Relaxed point defects in AgAl5S8 (P4332)

Each is one defect in a periodic cell, named by the atoms that it adds and removes. Nearby atoms may have rearranged, and its site needn't be the most stable one. Unless it was free, the lattice is the bulk crystal's, which may come from another functional.

One interstitial H atom (Ag4Al20HS32, charge +1), loosely relaxed in r2SCAN:
57
Lattice="10.1103 0 0 0 10.1103 0 0 0 10.1103" pbc="T T T"
Al 10.03 10.053 0.007
Al 4.996 5.117 0.056
S 1.347 3.909 1.124
Al 6.299 1.318 1.233
Ag 8.791 3.798 1.232
S 8.949 6.439 1.181
S 6.155 8.995 1.163
Al 1.207 6.329 1.29
S 1.342 8.766 1.254
Al 3.714 8.887 1.277
S 3.878 1.159 1.369
S 8.719 1.161 1.416
S 6.168 3.688 1.383
S 3.641 6.459 1.41
Al 2.678 2.707 2.471
Al 7.522 7.643 2.475
H 1.697 0.278 3.535
S 1.399 5.974 3.649
S 6.388 1.391 3.68
S 6.228 6.235 3.691
S 3.806 8.758 3.716
Al 8.765 1.238 3.774
Al 6.365 3.848 3.807
Al 3.813 6.374 3.841
S 1.166 1.516 3.861
S 8.739 3.671 3.914
S 3.954 3.938 3.937
S 8.707 8.974 3.931
Ag 1.084 8.383 3.962
Al 5.053 0.04 5.037
Al 10.108 4.999 5.155
S 8.978 1.146 6.199
S 3.63 1.375 6.212
S 6.195 3.667 6.227
S 3.653 6.228 6.206
Al 8.799 8.829 6.316
Al 3.828 3.803 6.381
Ag 6.285 6.314 6.362
S 8.936 6.455 6.43
S 1.136 8.986 6.448
Al 1.281 1.215 6.482
S 1.382 3.648 6.46
S 6.386 8.983 6.453
Al 7.614 2.498 7.556
Al 2.477 7.547 7.637
S 3.672 3.938 8.742
S 8.943 3.925 8.718
S 8.696 8.725 8.743
Ag 3.833 1.305 8.831
S 1.126 1.377 8.828
Al 6.244 8.855 8.83
Al 1.252 3.769 8.888
Al 8.784 6.295 8.861
S 6.451 1.168 8.978
S 1.114 6.225 8.975
S 6.415 6.439 8.994
S 3.868 8.748 8.965

One interstitial H atom (Ag4Al20HS32, charge -1), loosely relaxed in r2SCAN:
57
Lattice="10.1103 0 0 0 10.1103 0 0 0 10.1103" pbc="T T T"
Al 5.043 5.07 0.009
Al 0.167 0.132 0.128
S 1.399 3.931 1.047
S 1.452 8.637 1.12
S 6.236 8.941 1.129
H 1.193 1.155 1.154
Al 6.336 1.294 1.22
Ag 8.865 3.757 1.24
S 9.001 6.418 1.158
Al 3.818 8.805 1.248
S 3.971 1.05 1.344
S 6.208 3.661 1.349
Al 1.264 6.298 1.293
S 8.68 1.135 1.407
S 3.719 6.398 1.382
Al 2.133 2.092 2.086
Al 7.588 7.616 2.477
S 6.438 1.384 3.675
S 1.387 6.183 3.658
S 6.275 6.21 3.659
S 3.951 8.686 3.686
Ag 1.286 8.87 3.719
Al 8.845 1.248 3.777
Al 6.319 3.842 3.799
Al 3.835 6.281 3.834
S 1.085 1.371 3.931
S 8.722 3.69 3.913
S 3.964 3.926 3.924
S 8.733 8.937 3.92
Al 5.114 0.016 5.004
Al 0.053 5.009 5.069
S 8.977 1.136 6.195
S 3.695 1.349 6.171
S 6.242 3.657 6.235
S 3.708 6.236 6.205
Al 1.327 1.226 6.295
Al 3.873 3.8 6.281
Ag 6.346 6.313 6.307
Al 8.89 8.813 6.313
S 1.419 3.68 6.396
S 8.995 6.447 6.412
S 1.203 8.96 6.41
S 6.456 8.968 6.44
Al 7.651 2.481 7.553
Al 2.519 7.549 7.61
S 1.152 1.416 8.638
S 3.727 3.903 8.685
S 8.972 3.927 8.691
Ag 3.763 1.202 8.809
Al 1.287 3.78 8.807
Al 8.848 6.323 8.842
Al 6.364 8.844 8.807
S 8.801 8.763 8.757
S 1.17 6.202 8.935
S 3.967 8.68 8.937
S 6.452 1.161 8.958
S 6.482 6.413 8.962
